Relaxed structures from a DFT study of an N vacancy near the interface of Si3N4 on Si(111)

They can include metastable forms and reference structures, such as a clean host or a free molecule. Learned potentials proposed many of the starting structures, and made any amorphous part.

A periodic cell (H50N165Si344, charge -1), relaxed in HSE06:
559
Lattice="11.5491 13.3358 0 -11.5491 13.3358 0 -0.9832 0.6514 26.3475" pbc="T T T"
Si -4.127 19.882 0.433
Si 1.643 3.397 0.49
Si -4.103 6.514 0.463
Si -0.378 6.693 0.461
Si -0.395 20.067 0.474
Si 3.642 6.907 0.562
Si 1.567 16.743 0.59
Si 3.61 20.273 0.613
Si 1.798 23.525 0.641
Si -0.279 0.334 0.72
Si -5.841 10.22 0.71
Si 1.842 10.168 0.657
Si 5.735 10.236 0.729
Si 0.065 13.431 0.699
Si -6.221 16.923 0.667
Si 5.273 16.968 0.717
Si -8.002 13.535 0.755
Si 3.65 13.556 0.773
Si -2.156 16.748 0.832
Si -2.202 10.218 0.915
Si -2.199 23.597 0.917
Si -2.182 3.405 1.004
Si -3.931 13.514 1.048
Si 1.666 5.691 1.183
Si -0.196 9.002 1.247
Si 7.549 13.569 1.16
Si 1.643 19.043 1.246
Si -0.212 22.36 1.266
Si -4.055 8.853 1.385
Si 7.511 8.87 1.397
Si 3.742 9.081 1.436
Si -7.845 9.123 1.459
Si -9.923 12.41 1.473
Si -5.988 12.432 1.514
Si -4.212 15.808 1.529
Si -6.078 19.08 1.512
Si 5.462 19.119 1.549
Si -2.197 5.683 1.594
Si 1.841 12.319 1.636
Si 5.563 12.424 1.602
Si -0.234 15.63 1.591
Si -8.022 15.731 1.552
Si 3.5 15.74 1.582
Si 7.279 15.854 1.62
Si -2.202 18.995 1.558
Si -0.195 2.43 1.713
Si -1.963 12.417 1.699
Si 9.482 12.447 1.784
Si 1.694 5.694 3.666
Si -0.192 9.015 3.707
Si 1.682 19.047 3.691
Si -0.198 22.365 3.718
Si -4.08 8.982 3.785
Si 7.481 8.989 3.798
Si -7.892 9.065 3.818
Si 3.669 9.053 3.808
Si -9.883 12.404 3.848
Si -2.175 5.721 3.933
Si -6.015 12.423 3.857
Si 5.549 12.413 3.931
Si -7.96 15.73 3.898
Si -0.256 15.659 3.927
Si 3.596 15.725 3.918
Si -4.112 15.755 3.883
Si -2.177 19.049 3.898
Si -6.009 19.08 3.876
Si 5.532 19.091 3.905
Si -0.216 2.39 4.022
Si -2.068 12.39 3.999
Si 1.744 12.363 3.96
Si 7.411 15.77 3.955
Si 9.464 12.403 4.07
Si 1.723 7.908 4.532
Si 3.594 4.623 4.626
Si -2.124 7.958 4.615
Si -7.934 11.289 4.594
Si -4.075 11.256 4.563
Si 7.476 11.251 4.623
Si -0.219 17.922 4.597
Si 3.585 17.959 4.639
Si -2.118 21.283 4.612
Si 1.713 21.255 4.553
Si -0.208 4.637 4.653
Si -6.003 7.964 4.68
Si 5.556 7.951 4.668
Si -0.173 11.211 4.672
Si 3.664 11.247 4.68
Si -9.846 14.601 4.733
Si -6.018 14.637 4.676
Si -2.198 14.617 4.731
Si 1.692 14.6 4.722
Si 5.518 14.633 4.736
Si 9.359 14.65 4.748
Si -4.1 17.953 4.688
Si 7.442 17.973 4.727
Si -0.18 24.559 4.682
Si 1.711 7.911 6.928
Si -7.933 11.285 6.941
Si -4.109 11.283 6.947
Si 1.709 21.254 6.938
Si -0.242 4.613 7.02
Si -2.155 7.945 6.981
Si -6.019 7.961 7.031
Si 5.536 7.955 7.026
Si -0.215 11.269 7.013
Si 3.638 11.262 7.005
Si 7.447 11.277 6.993
Si -6.012 14.63 7.033
Si -7.944 17.939 7.014
Si -4.088 17.947 7.036
Si -0.243 17.922 6.978
Si 3.603 17.939 7.024
Si -2.149 21.273 6.976
Si -0.21 24.613 7.022
Si -4.093 4.622 7.069
Si -9.852 14.613 7.08
Si -2.198 14.608 7.079
Si 1.689 14.614 7.072
Si 5.535 14.628 7.079
Si 9.356 14.624 7.097
Si 1.71 10.144 7.72
Si -2.178 10.178 7.707
Si -0.217 20.145 7.739
Si -2.165 23.506 7.717
Si 1.715 23.489 7.716
Si 1.671 3.515 7.847
Si -4.098 6.847 7.798
Si -0.219 6.831 7.758
Si 3.622 6.812 7.799
Si -6.025 10.196 7.785
Si 5.541 10.176 7.83
Si -11.791 13.519 7.84
Si -7.916 13.479 7.785
Si -0.245 13.512 7.83
Si 3.624 13.478 7.803
Si -5.999 16.85 7.85
Si -2.173 16.825 7.848
Si 1.668 16.847 7.847
Si 3.619 20.149 7.805
Si -4.091 20.172 7.78
Si -2.174 3.502 7.872
Si -4.127 13.487 7.854
Si 7.43 13.491 7.88
Si 5.544 16.853 7.876
Si -2.193 10.177 10.03
Si 1.695 10.178 10.043
Si -2.182 23.511 10.038
Si 1.701 23.517 10.038
Si -4.132 6.828 10.148
Si -0.23 6.817 10.107
Si -7.91 13.466 10.12
Si 3.634 13.471 10.139
Si -0.224 20.142 10.093
Si -4.124 20.162 10.131
Si 1.651 3.52 10.225
Si 3.63 6.785 10.169
Si -6.044 10.192 10.151
Si 5.514 10.184 10.187
Si -4.144 13.481 10.249
Si -0.248 13.549 10.201
Si -11.794 13.553 10.211
Si -5.974 16.847 10.238
Si -2.195 16.807 10.228
Si 1.651 16.853 10.227
Si 3.631 20.12 10.173
Si -2.199 3.475 10.25
Si 7.411 13.484 10.272
Si 5.572 16.846 10.262
Si -0.247 9.077 10.716
Si -0.237 22.404 10.709
Si -7.979 9.027 10.834
Si 3.566 9.024 10.841
Si -4.098 9.066 10.836
Si -7.932 15.696 10.826
Si -4.085 22.395 10.846
Si -2.19 5.737 10.877
Si -9.845 12.396 10.874
Si -2.169 12.366 10.873
Si 1.698 12.395 10.876
Si 9.386 12.365 10.885
Si 3.614 15.7 10.858
Si -2.185 19.068 10.861
Si 1.686 5.756 11.013
Si 1.69 19.087 11.015
Si -0.272 2.442 11.124
Si -6.07 12.362 11.106
Si 5.479 12.367 11.121
Si -0.272 15.773 11.116
Si -5.993 19.062 11.102
Si 5.549 19.058 11.121
Si -4.097 15.682 11.152
Si 7.449 15.683 11.181
Si -0.291 9.081 13.003
Si -0.285 22.414 12.998
Si -7.951 15.692 13.123
Si 3.467 22.38 13.148
Si -2.211 5.799 13.197
Si 3.463 9.048 13.155
Si -4.166 9.08 13.153
Si -2.176 12.343 13.194
Si 9.377 12.347 13.206
Si -9.882 12.45 13.211
Si 1.66 12.456 13.212
Si 3.594 15.696 13.161
Si -2.202 19.137 13.18
Si -4.153 22.419 13.161
Si 1.759 5.808 13.405
Si 1.768 19.138 13.407
Si -6.157 12.32 13.543
Si -5.962 19.079 13.548
Si -0.306 2.569 13.561
Si 5.391 12.328 13.562
Si -4.086 15.642 13.63
Si -0.305 15.903 13.553
Si 5.574 19.064 13.571
Si 7.454 15.639 13.663
Si -2.198 8.045 13.872
Si -0.208 11.256 13.887
Si -2.189 21.378 13.874
Si -0.205 24.589 13.89
Si -6.126 8.087 14.002
Si 5.429 8.105 14.003
Si -4.107 11.249 14.005
Si 7.444 11.255 14.016
Si -9.887 14.701 14.026
Si 1.657 14.702 14.044
Si 1.514 8.068 14.082
Si -7.912 17.82 14.079
Si 3.623 17.813 14.143
Si 1.518 21.398 14.075
Si -0.27 5.034 14.211
Si -8.167 11.117 14.175
Si 3.377 11.128 14.171
Si -0.264 18.368 14.198
Si -2.027 14.397 14.286
Si 9.519 14.401 14.302
Si -6.234 14.552 14.327
Si -3.925 17.993 14.326
Si -3.936 4.654 14.351
Si 5.297 14.552 14.377
H -3.922 11.057 15.475
H 7.632 11.069 15.486
N -1.889 8.225 15.588
N -6.178 8.692 15.623
N 5.389 8.739 15.616
N 0.14 11.228 15.625
N -1.878 21.553 15.591
N 0.137 24.558 15.629
N -9.591 14.782 15.732
N -8.016 17.211 15.678
N 3.487 17.215 15.749
N -0.574 5.874 15.82
N 1.017 8.438 15.8
N -8.56 10.444 15.811
N 2.985 10.464 15.811
N -1.727 13.564 15.839
N 1.934 14.779 15.754
H -4.459 15.474 15.79
H 7.034 15.487 15.827
N -0.558 19.206 15.807
N 1.024 21.765 15.793
N 9.82 13.576 15.858
N -3.498 4.814 16.048
H -2.198 9.117 15.958
N -3.474 18.146 16.02
H -2.187 22.445 15.961
N -6.769 14.569 16.054
N 4.753 14.574 16.106
H -5.427 8.349 16.215
H 6.161 8.432 16.201
Si -0.446 7.62 16.311
Si 1.315 10.115 16.327
Si -8.204 15.576 16.297
Si -0.434 20.945 16.31
Si 1.317 23.438 16.322
H -10.02 14.12 16.381
H 1.499 14.113 16.394
Si 3.308 15.573 16.358
Si -1.867 5.016 16.641
Si -7.266 9.555 16.631
Si 4.292 9.594 16.622
H -0.314 16.526 16.626
Si -1.851 18.347 16.622
H -0.332 3.195 16.668
Si -0.605 12.391 16.659
Si -0.602 25.73 16.663
N -1.308 3.396 16.843
N -4.396 15.575 16.801
N 7.121 15.591 16.835
N -1.291 16.722 16.798
Si -2.809 13.342 17.178
Si 8.744 13.365 17.208
Si -4.448 17.272 17.248
N -4.53 12.999 17.261
N 7.015 13.028 17.317
Si 7.066 17.285 17.283
Si -7.523 17.725 17.268
Si -5.613 14.481 17.367
Si 5.91 14.502 17.425
Si 3.975 17.714 17.352
H 3.214 7.643 17.487
H -3.384 7.888 17.526
N -5.92 17.945 17.497
N 5.586 17.94 17.54
H 3.182 20.957 17.523
H -3.363 21.225 17.529
H 1.992 5.422 17.646
N -1.907 11.889 17.646
H -8.043 12.402 17.579
H 3.472 12.43 17.594
N -6.351 10.551 17.682
N 5.193 10.592 17.691
N -10.914 13.044 17.737
N 0.61 13.059 17.745
N -1.898 25.247 17.665
N 3.645 8.518 17.771
H 1.93 18.697 17.754
N 3.642 21.822 17.793
N -8.285 16.207 17.877
N 3.207 16.184 17.95
N 2.929 5.524 18.016
N -0.729 8.162 18.038
N 0.969 10.412 18.029
Si -4.96 11.491 18.032
N -0.707 21.483 18.043
N 0.989 23.723 18.024
Si 6.574 11.535 18.09
N 2.864 18.824 18.123
N -1.978 19.153 18.145
N -2 5.822 18.156
H -11.267 13.866 18.218
H 0.261 13.894 18.207
Si -1.915 16.038 18.232
Si -1.931 2.724 18.282
Si -2.297 7.446 18.391
N -2.174 14.365 18.396
N 9.383 14.383 18.43
Si -2.279 20.779 18.395
N -3.722 10.348 18.521
N 7.824 10.394 18.534
N -8.341 12.14 18.512
N 3.177 12.16 18.526
N -3.396 3.626 18.649
N -3.357 16.959 18.609
Si -10.006 11.921 18.714
Si 1.514 11.951 18.737
H -1.537 5.372 18.936
H -1.415 18.738 18.878
Si 0.067 9.338 19.035
N -6.425 14.753 19
Si 0.089 22.659 19.043
H 0.125 3.544 19.137
Si -2.329 11.202 19.124
N 5.074 14.771 19.06
H 0.183 16.784 19.065
Si -2.314 24.559 19.141
Si -7.116 11.13 19.184
Si 4.402 11.144 19.178
Si -7.157 8.356 19.315
Si 4.43 8.381 19.274
N -5.427 21.463 19.319
N -0.618 2.919 19.416
N -5.456 8.106 19.387
Si -7.779 15.895 19.438
N -0.596 16.209 19.35
N -5.681 12.045 19.478
N 5.808 12.074 19.533
H -4.203 14.443 19.535
H 7.324 14.461 19.516
Si 3.683 15.877 19.537
Si 3.074 5.575 19.725
Si -4.237 9.249 19.674
Si -4.221 22.603 19.661
Si 3.023 18.879 19.839
Si -2.848 14 19.917
Si 8.663 14.021 19.935
H -9.898 15.07 19.913
N -3.097 7.782 19.985
N -1.221 10.154 19.999
N -3.089 21.136 19.985
N -1.206 23.489 19.989
N 3.702 7.122 20.115
H 1.631 14.933 20.081
Si -3.716 17.527 20.146
Si -3.78 4.182 20.186
Si -5.992 13.561 20.153
Si 5.497 13.592 20.212
N -7.474 17.506 20.24
N 3.647 20.446 20.16
N -4.966 5.416 20.297
N 1.168 8.99 20.345
N -7.449 9.794 20.275
N 4.105 9.795 20.256
N -2.969 12.325 20.288
N 8.585 12.341 20.311
N 4.032 17.475 20.325
N -4.897 18.77 20.28
N -10.043 11.939 20.448
Si -4.741 20.377 20.441
N 1.168 22.297 20.367
N 1.529 6.106 20.523
Si -4.736 7.013 20.48
N 1.47 11.991 20.474
N -9.1 15.332 20.484
N 2.38 15.322 20.648
N 1.527 19.36 20.735
Si 2.206 7.683 20.813
H -2.49 7.891 20.802
H -2.499 21.239 20.818
N -2.284 4.535 20.939
Si -1.107 16.466 20.938
Si 2.158 20.97 20.899
Si -1.185 3.176 20.992
N -2.222 17.814 20.959
N -2.355 15.146 21.126
N 9.167 15.168 21.144
N -4.787 16.567 21.116
N -4.349 9.939 21.208
N 7.172 9.954 21.192
N 6.753 16.578 21.238
Si -6.023 17.76 21.175
Si 5.489 17.756 21.244
Si 1.339 10.478 21.346
N -7.189 12.949 21.259
N 4.291 13.069 21.385
Si 1.365 23.792 21.374
N -4.98 13.972 21.529
N 6.596 13.978 21.53
Si -8.786 12.491 21.626
Si 7.752 11.546 21.706
Si -3.825 11.558 21.694
Si 2.704 12.519 21.736
N 0.315 3.932 21.768
Si -1.356 10.117 21.778
N 0.388 17.042 21.767
Si -1.319 23.402 21.765
Si 0.648 5.588 21.885
Si -3.961 15.309 21.874
Si 3.756 9.629 22.025
Si 7.609 15.309 21.96
Si -7.794 9.613 22.052
Si 0.697 18.705 22.118
N -5.164 20.747 22.071
N -4.999 7.364 22.151
Si -9.458 15.3 22.196
Si 1.698 15.896 22.231
N -8.809 10.915 22.343
N 2.708 10.883 22.305
N 2.739 8.225 22.365
N 2.718 21.562 22.416
Si -2.113 5.058 22.525
N -0.847 6.245 22.499
Si -4.937 8.985 22.547
N 0.131 10.458 22.503
Si -4.993 22.346 22.513
N 0.153 23.75 22.517
N -2.441 11.193 22.587
Si -6.062 13.148 22.557
Si 5.541 13.171 22.583
Si -2.178 18.293 22.588
N -2.422 24.45 22.575
N -0.821 19.366 22.655
N -1.906 21.978 22.704
N -1.944 8.727 22.767
N -9.115 13.681 22.761
N -6.341 18.315 22.835
N 5.19 18.365 22.869
N -5.031 11.893 22.983
N 6.559 11.905 23.003
H 2.562 5.459 23.132
N -6.467 9.544 23.066
N 5.058 9.607 23.068
N 2.347 13.375 23.16
N -10.924 15.286 23.181
N -8.205 16.044 23.23
N 3.223 16.128 23.218
N -3.499 19.115 23.231
N -3.482 5.523 23.33
N 1.65 5.883 23.284
N 0.58 15.097 23.316
Si -5.15 19.529 23.335
N -1.573 3.652 23.416
Si -5.081 6.123 23.395
N 1.763 19.107 23.433
Si 0.121 3.554 23.482
N -3.8 15.423 23.549
Si -1.066 7.502 23.648
Si -1.038 20.76 23.639
N 7.833 15.302 23.656
Si 1.966 7.542 23.767
Si -2.643 9.961 23.794
Si 2.005 20.795 23.809
Si -2.631 23.189 23.753
N 5.068 14.045 23.938
Si 3.423 14.517 23.946
N -6.566 13.95 23.979
Si -8.232 14.43 24.012
Si -7.143 17.202 23.983
Si 4.305 17.296 23.987
N -4.265 22.862 24.039
N 0.431 8.239 24.128
N -4.258 9.557 24.075
Si -5.608 10.666 24.06
Si 5.966 10.678 24.071
N 0.448 21.501 24.116
Si 0.194 9.976 24.162
Si -2.525 16.535 24.155
Si 0.197 23.23 24.17
H 1.427 18.57 24.25
Si 1.127 13.875 24.399
Si -5.162 14.921 24.502
Si -2.4 2.704 24.59
Si 6.385 14.994 24.558
Si -0.396 15.788 24.607
N 5.549 16.411 24.843
H 3.906 7.946 24.944
N -1.363 10.215 24.898
H -9.523 11.151 24.944
Si -10.931 15.074 24.891
N -5.963 16.339 24.904
Si -3.26 19.29 24.93
N -1.379 23.454 24.886
Si -3.179 5.718 25.008
H 2.116 11.055 24.977
H 3.895 21.328 25.017
N -1.848 6.889 25.129
N -4.901 19.946 25.086
N -1.904 20.367 25.14
N 0.663 3.509 25.156
N -4.8 6.464 25.162
N 2.96 7.651 25.16
N 1.145 10.916 25.234
H -6.538 12.277 25.236
H 4.944 12.282 25.225
H -5.274 17.026 25.209
H 6.163 17.123 25.229
N 2.96 20.995 25.223
N -1.167 1.497 25.344
H -1.399 11.141 25.306
N 0.359 17.092 25.315
H -8.177 18.916 25.312
N 1.131 24.135 25.256
H -1.426 24.395 25.254
N -6.487 11.266 25.368
N 5.111 11.291 25.394
N -0.332 14.134 25.379
N 2.528 14.249 25.397
N -9.358 14.35 25.372
N -3.09 17.63 25.437
N -7.66 18.049 25.369
N 3.859 18.1 25.421
H 3.414 19.008 25.362
H -3.594 13.58 25.505
N -2.983 4.058 25.606
H 7.681 13.445 25.572
N -4.441 14.072 25.741
H -3.399 11.231 25.826
H 8.171 11.283 25.825
N 7.097 14.218 25.863
